Relaxed surfaces of TcWPSi (Pmm2)

Miller indices refer to the conventional cell with roughly a = 3.2 Å, b = 3.2 Å, c = 5.5 Å. A slab's termination, or an adsorbate's site, needn't be the most stable one. Unless it was free, the lattice is the bulk crystal's, which may come from another functional.

A (001) slab (3 P, 3 Si, 3 Tc and 3 W atoms), relaxed in r2SCAN with the first 4 atoms held:
12
Lattice="3.1989 0 0 0 3.1837 0 0 0 29.7736" pbc="T T F"
P 0 1.592 12.988
W 1.599 0 13.907
Si 1.599 1.592 15.836
Tc 0 0 16.786
P 0 1.592 7.298
W 1.599 0 8.351
Si 1.599 1.592 10.228
Tc 0 0 11.166
P 0 1.592 18.625
W 1.599 0 19.579
Si 1.599 1.592 21.534
Tc 0 0 22.147

A (111) slab (7 P, 7 Si, 7 Tc and 7 W atoms), relaxed in r2SCAN with the first 12 atoms held:
28
Lattice="4.5132 0 0 2.2673 6.0542 0 0 0 27.6722" pbc="T T F"
Si 2.235 2.68 11.572
P 3.369 5.671 11.558
W 3.358 0.47 11.9
Tc 4.492 3.562 11.926
Si 4.481 1.839 13.666
P 5.615 4.83 13.652
Tc 2.224 2.721 14.02
W 3.358 5.683 13.994
P 3.347 3.989 15.746
Si 2.214 0.998 15.76
Tc 4.47 1.879 16.114
W 5.604 4.842 16.088
P 1.016 1.356 7.282
Si 2.115 4.419 7.301
W 3.229 2.212 7.834
Tc 4.383 5.321 7.873
P 3.357 0.447 9.445
Si 4.502 3.556 9.452
W 1.099 1.334 9.783
Tc 2.246 4.393 9.836
Si 4.468 0.17 17.819
P 5.635 3.113 17.814
Tc 2.196 1.039 18.207
W 3.375 4 18.236
W 1.406 3.484 20.091
Tc 6.586 5.939 20.081
P 3.497 2.239 20.157
Si 4.27 5.383 20.318

A (012) slab (7 P, 7 Si, 7 Tc and 7 W atoms), relaxed in r2SCAN with the first 12 atoms held:
28
Lattice="3.1989 0 0 0 8.4915 0 0 0 27.7712" pbc="T T F"
W 1.599 2.941 11.583
Tc 0 7.14 11.635
P 0 4.742 11.947
Si 1.599 0.471 11.976
Tc 0 1.036 13.741
W 1.599 5.328 13.689
Si 1.599 2.858 14.082
P 0 7.129 14.053
Tc 0 3.423 15.848
W 1.599 7.715 15.795
P 0 1.025 16.159
Si 1.599 5.245 16.189
W 1.599 6.514 7.546
P 0 8.31 7.499
Tc 0 2.195 7.625
Si 1.599 4.027 7.569
W 1.599 0.498 9.485
Tc 0 4.713 9.551
P 0 2.311 9.849
Si 1.599 6.516 9.915
W 1.599 1.628 17.936
Tc 0 5.813 17.938
P 0 3.441 18.292
Si 1.599 7.64 18.319
W 1.599 4.212 19.924
Tc 0 8.374 19.903
Si 1.599 1.684 20.502
P 0 5.974 20.455

A (110) slab (14 P, 14 Si, 14 Tc and 14 W atoms), relaxed in r2SCAN:
56
Lattice="4.5132 0 0 0 11.2359 0 0 0 30.5359" pbc="T T F"
P 0.812 1.894 7.376
W 2.986 3.016 7.741
Si 0.126 4.887 8.205
Si 4.254 10.318 8.429
Tc 1.998 0.149 8.646
Tc 2.331 5.361 8.647
P 3.262 7.496 9.314
W 0.959 8.419 9.628
P 3.218 1.804 9.712
W 0.976 2.851 9.675
Si 2.131 10.277 10.737
Si 2.228 4.704 10.829
Tc 4.503 5.677 10.768
Tc 4.393 11.217 10.799
P 1.116 7.453 11.817
W 3.383 8.352 11.788
P 1.021 1.815 11.907
W 3.276 2.743 11.954
Tc 2.175 0.013 13.035
Si 4.492 4.696 12.973
Tc 2.243 5.645 13.04
Si 4.434 10.284 13.026
P 3.379 7.465 14.085
W 1.112 8.369 14.095
P 3.302 1.815 14.188
W 1.052 2.752 14.175
Tc 4.444 0.01 15.283
Si 2.238 4.677 15.267
Tc 4.496 5.627 15.253
Si 2.19 10.295 15.269
P 1.126 7.433 16.348
W 3.315 2.751 16.441
W 3.375 8.37 16.361
P 1.049 1.847 16.451
Tc 2.184 0.028 17.495
Si 4.506 4.666 17.51
Tc 2.252 5.631 17.501
Si 4.449 10.314 17.563
P 3.407 7.433 18.629
W 1.151 8.361 18.582
P 3.311 1.835 18.719
W 1.044 2.734 18.748
Tc 0.034 5.599 19.736
Si 2.199 10.322 19.707
Tc 4.438 0.059 19.768
Si 2.297 4.659 19.799
P 1.209 7.422 20.824
W 3.468 2.801 20.908
W 3.451 8.469 20.861
P 1.165 1.878 21.222
Tc 2.429 5.767 21.89
Tc 2.097 10.978 21.889
Si 0.174 4.7 22.107
Si 4.302 10.505 22.331
W 1.441 8.634 22.795
P 3.615 7.512 23.16

A (013) slab (7 P, 7 Si, 7 Tc and 7 W atoms), relaxed in r2SCAN with the first 12 atoms held:
28
Lattice="3.1989 0 0 0 11.0808 0 0 0 25.2921" pbc="T T F"
W 1.599 4.083 10.598
P 0 5.921 10.613
Si 1.599 1.733 11.454
Tc 0 10.96 11.466
W 1.599 6.827 12.212
P 0 8.665 12.227
Tc 0 2.623 13.08
Si 1.599 4.477 13.068
P 0 0.328 13.842
W 1.599 9.571 13.826
Tc 0 5.368 14.694
Si 1.599 7.221 14.682
P 0 0.231 7.356
W 1.599 9.584 7.585
Si 1.599 7.181 8.059
Tc 0 5.427 8.434
P 0 3.133 8.839
W 1.599 1.261 9.012
Tc 0 8.199 9.885
Si 1.599 10.01 9.922
W 1.599 1.254 15.497
P 0 3.119 15.466
Tc 0 8.172 16.135
Si 1.599 9.93 16.389
W 1.599 4.202 16.92
P 0 6.014 17.173
Tc 0 0.116 17.631
Si 1.599 1.931 17.999

A (112) slab (7 P, 7 Si, 7 Tc and 7 W atoms), relaxed in r2SCAN with the first 10 atoms held:
28
Lattice="4.5132 0 0 0.0215 7.2062 0 0 0 26.726" pbc="T T F"
Tc 2.224 0.166 11.483
P 1.101 2.291 11.744
W 3.358 3.008 12.319
Si 2.235 5.218 12.648
Tc 4.492 5.959 13.243
P 3.347 0.878 13.503
W 1.091 1.594 14.078
Si 4.481 3.805 14.407
Tc 2.224 4.545 15.002
P 1.101 6.671 15.262
Si 4.386 3.043 7.464
Tc 2.148 3.096 8.191
P 1.03 5.275 8.161
W 3.271 5.824 8.914
Si 2.161 0.83 8.985
Tc 4.454 1.636 9.777
P 3.352 3.739 10.041
W 1.092 4.47 10.572
Si 4.495 6.693 10.871
W 3.37 0.182 15.868
Si 2.243 2.393 16.154
Tc 4.504 3.067 16.657
P 3.426 5.224 16.975
W 1.14 5.747 17.579
Si 0.15 0.87 18.069
Tc 2.47 1.886 18.385
W 3.368 4.071 18.983
P 1.122 4.146 19.585
